Relaxed crystal structures

BiSbTe2S (R3m), relaxed in r2SCAN:
{"group": "R3m", "cell": {"a": 4.227, "c": 31.253}, "sites": [["Bi", "3a", 0, 0, 0], ["Sb", "3a", 0, 0, 0.2238], ["Te", "3a", 0, 0, 0.3908], ["Te", "3a", 0, 0, 0.8357], ["S", "3a", 0, 0, 0.6105]]}

BiAsS3 (Pnma), relaxed in r2SCAN:
{"group": "Pnma", "cell": {"a": 7.955, "b": 9.894, "c": 6.419}, "sites": [["Bi", "4a", 0, 0, 0], ["As", "4c", 0.0231, 0.25, 0.4824], ["S", "4c", 0.108, 0.25, 0.8202], ["S", "8d", 0.1775, 0.0741, 0.3617]]}
